Relaxed structures from a DFT study of an O vacancy near the interface of amorphous HfO2 on amorphous InGaZn4O7

They can include metastable forms and reference structures, such as a clean host or a free molecule. Learned potentials proposed many of the starting structures, and made any amorphous part.

A periodic cell (Ga22Hf80In22O313Zn88, charge +1, net moment 1 μB), relaxed in HSE06:
525
Lattice="11 11 0 -11 11 0 0 0 26.5684" pbc="T T T"
O 4.464 8.536 0.028
O -6.572 8.63 0.112
O -0.019 7.136 0.544
O 3.011 6.421 0.564
O 2.978 17.481 0.626
O 0.012 18.1 0.655
In 1.528 2.57 0.824
In 1.455 13.522 0.848
O -4.201 8.972 0.896
O 6.763 8.964 0.945
O -1.287 9.498 0.875
Zn 0.143 10.797 1.026
O -1.273 20.492 1.003
Zn 0.115 21.854 1.033
Zn -3.648 7.096 1.1
O -9.084 10.029 1.135
Zn -3.643 18.113 1.134
O 1.921 9.974 1.216
O -4.833 16.568 1.247
O -4.835 5.545 1.296
Zn 2.907 8.349 1.313
O 1.299 4.51 1.436
Zn -8.12 8.389 1.395
Zn -5.087 12.825 1.411
Zn 5.889 12.803 1.449
O -5.779 10.993 1.517
O 5.177 10.973 1.469
O 1.301 15.479 1.452
In -3.016 10.521 1.575
In 7.975 10.503 1.597
Zn 4.418 5.996 1.949
O -0.127 1.616 2.008
O -0.145 12.576 2.009
Zn 4.421 17.023 1.971
Zn -7.656 11.089 2.059
Zn 3.314 11.059 2.102
Zn -0.834 7.916 2.184
O 7.811 12.45 2.227
O -3.189 12.448 2.276
Zn -0.82 18.903 2.276
O -8.362 12.874 2.437
Zn -5.451 9.138 2.486
Zn 5.531 9.152 2.55
O 2.617 12.85 2.458
O -5.634 14.279 2.537
O 5.375 14.247 2.583
Ga -1.705 2.369 2.749
O -2.119 4.127 2.672
Zn -4.098 4.377 2.7
O -2.116 15.13 2.68
Zn -4.095 15.388 2.674
O -2.574 7.241 2.772
O -6.794 7.828 2.841
O 4.204 7.811 2.804
Ga -1.705 13.37 2.765
O -2.585 18.239 2.809
Zn 1.462 5.184 3.201
Zn 1.459 16.183 3.198
O 3.446 5.435 3.593
O 0.106 6.514 3.644
O -3.957 9.955 3.562
O 7.04 9.972 3.589
O 3.444 16.434 3.601
Zn 0.981 1.858 3.7
Zn 0.977 12.85 3.714
In -7.267 14.223 3.727
In 3.716 14.218 3.732
O 0.103 17.497 3.698
O -0.73 9.18 3.902
O -7.059 10.596 3.946
O 3.979 10.555 3.953
O -0.733 20.162 3.97
In -1.969 5.704 4.117
In -1.98 16.697 4.146
O 1.719 3.54 4.405
Zn -2.788 8.683 4.429
Zn -5.253 11.228 4.359
Zn 5.757 11.241 4.408
O 1.713 14.538 4.416
O -1.065 1.878 4.485
Zn 8.212 8.698 4.48
O -1.042 12.884 4.494
O -3.922 4.881 4.615
Ga 3.618 7.074 4.553
O 2.184 8.362 4.564
O -3.941 15.892 4.596
Ga 3.606 18.061 4.587
O 2.176 19.364 4.565
Zn -0.866 10.947 4.719
Zn 10.139 10.95 4.743
Ga 0.399 7.953 4.766
Ga 0.405 18.935 4.821
O -5.989 13.089 5.014
O 4.997 13.078 5.031
Ga -8.272 10.047 5.149
O -9.733 11.324 5.081
O 1.283 11.313 5.084
Ga 2.74 10.039 5.154
Zn -4.636 14.377 5.492
Zn 6.35 14.373 5.495
O 5.05 7.425 5.643
O -2.727 7.194 5.656
O -5.951 7.407 5.664
O -2.739 18.19 5.69
O -0.962 4.962 5.844
Zn 1.039 4.685 5.904
Zn 1.035 15.69 5.904
O -0.972 15.959 5.873
Zn -1.446 3.066 6.085
Zn -4.488 6.154 6.072
O -2.115 10.414 6.095
O 8.882 10.408 6.114
Zn -1.435 14.057 6.106
Zn -4.503 17.159 6.067
O 2.363 6.088 6.271
O 2.369 17.097 6.261
O -5.007 10.867 6.353
O 5.998 10.863 6.386
Ga 1.181 1.352 6.647
O 0.074 7.937 6.564
Ga 1.186 12.353 6.644
O 0.076 18.924 6.615
Zn -5.648 8.997 6.727
O -3.24 13.427 6.723
O 7.758 13.425 6.732
Zn 5.349 8.989 6.754
Zn -6.335 12.331 6.758
Zn 4.667 12.329 6.779
O 0.453 2.994 6.913
O -7.71 9.525 6.862
O 3.301 9.524 6.867
Ga -3.33 11.516 6.919
Ga 7.675 11.516 6.944
O 0.465 13.998 6.921
O -5.641 15.54 6.885
O 5.349 15.522 6.89
In -1.543 6.567 7.308
Zn -0.821 9.573 7.345
In -1.554 17.559 7.341
O -8.152 12.141 7.4
O 2.848 12.14 7.405
Zn -0.833 20.566 7.373
Zn 3.69 5.299 7.483
Zn 3.691 16.299 7.487
Zn 1.972 7.65 7.551
Zn 1.972 18.647 7.576
O 0.117 0.288 7.713
O 0.104 11.303 7.702
O -3.369 5.53 7.973
O -3.364 16.524 8.012
O -4.665 8.351 8.333
O 6.334 8.348 8.361
In -4.423 14.673 8.421
In 6.583 14.667 8.417
Ga -8.338 10.468 8.46
Ga 2.663 10.468 8.463
O -5.771 13.043 8.499
O 5.235 13.038 8.511
Zn 0.632 3.893 8.711
O -0.333 5.577 8.726
O -1.615 8.401 8.732
O -3.318 11.272 8.731
Zn 0.636 14.9 8.719
O 1.462 9.095 8.828
O 7.698 11.268 8.753
O -0.318 16.591 8.752
O 3.481 17.899 8.85
O -1.618 19.399 8.767
O 2.6 4.153 8.898
O 3.482 6.904 8.855
O 2.601 15.162 8.906
O 1.477 20.089 8.862
Zn -7.687 13.363 9.214
Zn 3.312 13.368 9.21
Ga 0.248 0.922 9.446
Zn -6.377 8.367 9.423
Ga 0.244 11.934 9.435
Zn 4.625 8.364 9.457
In -4.268 6.468 9.582
O -6.809 10.261 9.592
O 4.188 10.261 9.599
Zn -5.26 11.54 9.589
Zn 5.744 11.537 9.601
In -4.27 17.466 9.616
O -0.301 2.593 9.821
In -3.303 9.357 9.771
In 7.697 9.351 9.811
O -8.952 11.777 9.831
O 2.042 11.782 9.827
O -0.313 13.602 9.816
O -5.661 15.91 10.04
O 5.343 15.921 10.04
In -0.082 8.95 10.256
In -0.073 19.941 10.282
In 3.295 5.516 10.442
O -0.888 10.885 10.375
O 10.13 10.875 10.402
Zn -2.753 12.37 10.418
Zn 8.251 12.364 10.43
O -3.643 14.136 10.41
O 7.358 14.134 10.406
Ga -0.737 5.935 10.454
In 3.296 16.525 10.455
Ga -0.732 16.933 10.48
O -4.947 8.003 10.825
O -2.586 6.136 10.869
O 6.049 7.999 10.862
O -2.581 17.133 10.897
O 4.052 13.116 11.049
O 0.503 7.146 11.053
O -4.102 10.994 11.079
O 6.899 10.991 11.091
O -6.947 13.099 11.059
O 0.498 18.145 11.108
Zn -5.443 14.357 11.355
Zn 5.555 14.369 11.355
O -2.089 8.883 11.469
In -7.675 10.993 11.526
In 3.329 11.005 11.526
O -2.077 19.886 11.513
Zn -2.589 4.287 11.619
Zn -2.586 15.276 11.638
O -0.591 4.572 11.712
O -0.588 15.57 11.733
Zn -0.236 2.641 11.774
Zn -0.245 13.639 11.769
O 1.598 9.835 11.935
O -9.406 9.844 11.977
O 2.287 4.616 12.079
O 3.691 6.917 12.082
Zn 2.036 7.976 12.129
O 2.288 15.638 12.096
O 3.684 17.935 12.077
Zn -1.602 10.632 12.217
Zn 2.033 18.986 12.191
Zn 9.439 10.626 12.257
O -1.931 12.615 12.289
O 9.082 12.605 12.283
Zn -8.268 13.688 12.413
Zn 2.73 13.702 12.398
Zn -2.738 7.407 12.516
Ga -5.843 7.967 12.498
Zn -2.711 18.393 12.546
Ga 5.149 7.964 12.557
O -6.309 9.741 12.595
O 4.705 9.755 12.593
Zn -4.65 10.797 12.921
Zn 6.371 10.789 12.938
O 1.004 1.87 13.019
Zn 0.57 5.454 13.049
O 1.007 12.862 12.99
Zn 0.568 16.471 13.072
O -5.86 15.022 13.168
O 5.136 15.034 13.174
O 6.518 7.043 13.426
O -4.505 7.073 13.418
O -7.293 11.944 13.477
O 3.711 11.966 13.457
O -2.829 4.126 13.554
Zn 3.496 5.141 13.592
O -2.817 15.118 13.577
Zn 3.473 16.137 13.644
O 1.349 7.153 13.745
Zn -9.954 10.899 13.712
Zn 1.026 10.895 13.669
O -4.471 12.625 13.78
O 6.53 12.627 13.77
Ga -2.745 13.285 13.849
Ga 8.251 13.291 13.823
O 1.362 18.162 13.814
O -1.498 6.704 13.868
O -0.826 10.011 13.87
O -1.487 17.692 13.922
O -0.808 21.007 13.939
Zn -4.522 5.121 13.959
Zn -4.512 16.094 13.971
Zn -0.293 8.157 14.287
O -3.881 9.622 14.297
O 7.159 9.596 14.308
O 2.952 3.225 14.422
O 2.948 14.23 14.399
Zn -0.286 19.145 14.354
Zn -6.951 10.277 14.627
Zn 4.061 10.288 14.596
O -0.067 4.312 14.654
O 4.489 8.229 14.735
Hf -6.202 13.241 14.671
Hf 4.797 13.26 14.663
O -0.062 15.304 14.66
O -6.541 8.253 14.809
O 2.16 9.775 14.886
Hf 1.132 2.734 15.012
O -8.857 9.779 14.956
Hf 1.133 13.718 14.99
O -1.739 12.537 15.189
O 9.278 12.564 15.161
Hf -1.737 5.309 15.318
O 3.087 5.801 15.406
Hf 2.532 7.753 15.363
Hf 8.714 10.345 15.402
Hf -2.295 10.364 15.36
Hf -1.72 16.274 15.363
Hf -4.535 7.884 15.518
Hf 6.499 7.85 15.502
O 3.071 16.791 15.47
Hf 2.538 18.75 15.457
O -3.763 5.936 15.597
O 0.932 11.897 15.626
O -3.732 16.904 15.619
O 0.918 0.916 15.667
O -6.238 11.729 16.045
O 4.769 11.707 16.001
O -5.877 14.795 16.019
O 5.087 14.793 16.043
O 0.597 8.002 16.123
O -2.57 8.384 16.104
O -2.82 3.828 16.229
O 0.579 19.025 16.208
O -2.557 19.365 16.179
O -2.797 14.775 16.256
O 7.532 11.515 16.549
O -0.802 10.046 16.625
O -3.484 11.472 16.577
O 1.861 3.362 16.847
Hf 1.262 10.279 16.841
O 1.861 14.306 16.815
O -0.861 21.05 16.769
Hf -9.738 10.311 16.9
O 5.351 6.542 16.987
O -5.628 6.578 17.032
O -5.142 9.126 17.04
O 5.861 9.101 16.982
Hf 3.404 4.692 17.074
O -1.211 6.066 17.111
Hf 3.392 15.639 17.13
O 2.849 8.745 17.163
O -8.15 8.779 17.239
Hf -2.273 13.063 17.234
Hf 8.747 13.144 17.155
O -1.196 17.046 17.174
Hf -4.418 15.679 17.338
Hf -4.421 4.75 17.362
Hf -0.967 8.073 17.423
Hf -0.944 19.055 17.529
Hf 5.839 11.072 17.636
Hf -5.173 11.099 17.689
O -0.73 3.556 18.034
O -0.713 14.494 18.004
Hf 4.444 7.937 18.107
O -9.06 11.713 18.118
O 1.936 11.663 18.081
Hf -6.537 7.959 18.184
O -0.831 1.115 18.251
O 2.95 6.207 18.338
O -0.87 12.043 18.347
O 7.231 13.821 18.288
O -3.769 13.859 18.331
O 2.986 17.233 18.351
Hf 0.928 2.337 18.533
Hf 0.931 13.281 18.503
O -6.133 15.268 18.476
O 4.892 15.257 18.51
O 0.285 9.373 18.631
O -3.33 5.81 18.75
O 0.3 20.449 18.699
O -3.34 16.769 18.768
O -2.276 8.663 18.925
O 4.673 9.872 18.898
O -6.329 9.914 18.978
O 7.475 11.181 19.006
O -3.526 11.302 19.044
O -2.268 19.622 19.132
Hf -1.45 5.112 19.175
O -5.923 12.51 19.244
O 5.081 12.459 19.182
O 2.335 14.785 19.209
Hf -1.418 16.029 19.167
O 2.303 3.765 19.33
O 0.27 6.81 19.356
Hf 9.427 10.665 19.412
O 0.335 17.918 19.386
Hf -1.676 10.602 19.59
O -5.381 7.448 19.83
O 5.546 7.408 19.784
Hf 1.798 5.637 20.095
Hf 4.181 14.203 20.082
Hf -6.778 14.251 20.084
Hf 1.883 16.688 20.079
Hf 7.186 12.944 20.24
Hf -3.428 18.397 20.205
O -2.366 3.592 20.334
Hf -3.354 7.673 20.297
O -2.289 14.561 20.331
Hf 1.004 8.737 20.356
Hf -3.803 12.994 20.362
Hf 0.982 19.758 20.44
O 0.567 1.922 20.527
Hf 4.335 10.919 20.503
O 0.671 12.943 20.513
O 2.39 10.235 20.586
Hf -6.689 10.967 20.586
O -0.094 4.634 20.733
O 2.66 7.522 20.659
O -8.704 10.359 20.712
O 0.008 15.637 20.668
O 2.718 18.587 20.7
O 8.949 12.06 20.778
O -2.035 6.382 20.936
O -2.04 12.09 20.913
O -1.971 17.268 20.898
O -0.136 10.306 21.066
O 5.901 14.358 21.097
O -5.074 14.515 21.086
O -0.468 21.106 21.081
O 3.337 12.606 21.166
O -7.626 12.707 21.224
O 3.587 15.977 21.186
O 3.605 5.054 21.25
O -2.666 9.496 21.296
O -4.876 11.517 21.437
O 6.113 11.503 21.389
Hf -0.925 13.676 21.538
Hf -1.059 2.699 21.566
Hf 4.538 7.3 21.559
Hf -6.311 7.365 21.669
O 4.754 9.319 21.82
O 7.377 8.51 21.898
O -6.3 9.436 21.893
Hf 1.606 11.65 21.868
Hf -9.365 11.848 21.937
O -0.043 7.95 22.076
O -4.304 7.97 22.162
O -0.037 18.893 22.156
O 1.376 5.863 22.318
O 6.128 6.218 22.321
O 1.431 16.884 22.337
Hf -0.715 16.835 22.406
Hf -0.797 5.87 22.462
O -5.237 5.846 22.614
O 7.904 13.512 22.642
O -3.25 13.6 22.639
Hf -4.41 10.032 22.71
Hf 6.459 10.128 22.782
O 1.706 3.073 22.873
Hf -1.125 9.859 22.869
O -0.14 12.125 22.93
Hf 6.552 15.036 22.943
O -0.16 1.099 22.993
O 1.665 9.688 23.046
O 1.78 14.214 22.974
Hf -4.425 15.211 22.952
Hf 2.856 4.576 23.137
O -9.628 9.736 23.124
O -0.67 14.894 23.145
Hf 2.986 15.649 23.142
Hf -0.89 20.894 23.107
O -0.698 3.907 23.193
O 3.601 7.209 23.325
O -2.711 5.474 23.436
O 8.307 10.856 23.398
O 3.608 18.273 23.37
Hf 1.555 7.669 23.455
O -2.722 10.908 23.535
O -2.608 16.549 23.451
Hf 1.575 18.658 23.491
O 4.651 14.446 23.624
O -6.348 14.594 23.588
O -2.167 8.279 23.795
O -8.536 11.892 23.843
O 2.356 11.952 23.818
O -1.994 19.358 23.939
Hf -3.699 18.206 24.044
Hf -3.88 7.068 24.09
O -5.261 11.601 24.209
O 5.756 11.581 24.219
O 6.073 8.858 24.426
Hf 0.509 2.47 24.522
O -0.034 6.717 24.479
O -4.928 8.89 24.494
Hf 0.564 13.429 24.483
Hf -3.258 12.539 24.622
Hf 7.798 12.458 24.613
O 0.057 17.75 24.604
O 2.446 5.663 24.794
O -0.203 9.66 24.751
Hf -6.881 12.906 24.825
O 2.507 16.671 24.846
Zn -1.869 4.14 24.889
Hf 4.053 12.883 24.873
O 7.199 14.521 24.933
O -3.761 14.629 24.915
Zn -1.802 15.141 24.871
O 5.703 6.064 24.995
O -1.449 2.072 25.125
Hf 1.868 10.383 25.068
O -1.453 13.098 25.051
O -0.186 20.785 25.057
O -5.367 6.093 25.231
Hf -9.095 10.436 25.186
O 2.203 8.343 25.258
O 2.229 19.417 25.262
Hf 3.988 7.075 25.388
O 2.429 2.975 25.494
Hf -7.041 7.157 25.471
O 2.427 13.893 25.606
O -0.014 4.123 25.717
Hf -1.148 8.099 25.655
O 3.722 10.999 25.73
O 0.032 15.093 25.705
O -7.254 11.121 25.84
Hf -1.08 19.11 25.804
O -2.796 6.979 25.9
O -2.79 18.049 25.925
O 0.821 11.892 26.036
O 0.856 0.997 26.075
Hf -5.394 10.196 26.063
Hf 5.592 10.151 26.083
O 7.37 11.275 26.233
Zn -5.019 15.439 26.202
Zn 5.94 15.379 26.25
O -3.68 11.397 26.282
O -5.816 13.633 26.321
Hf 1.106 5.67 26.369
O 5.149 13.576 26.365
Hf 1.122 16.65 26.383
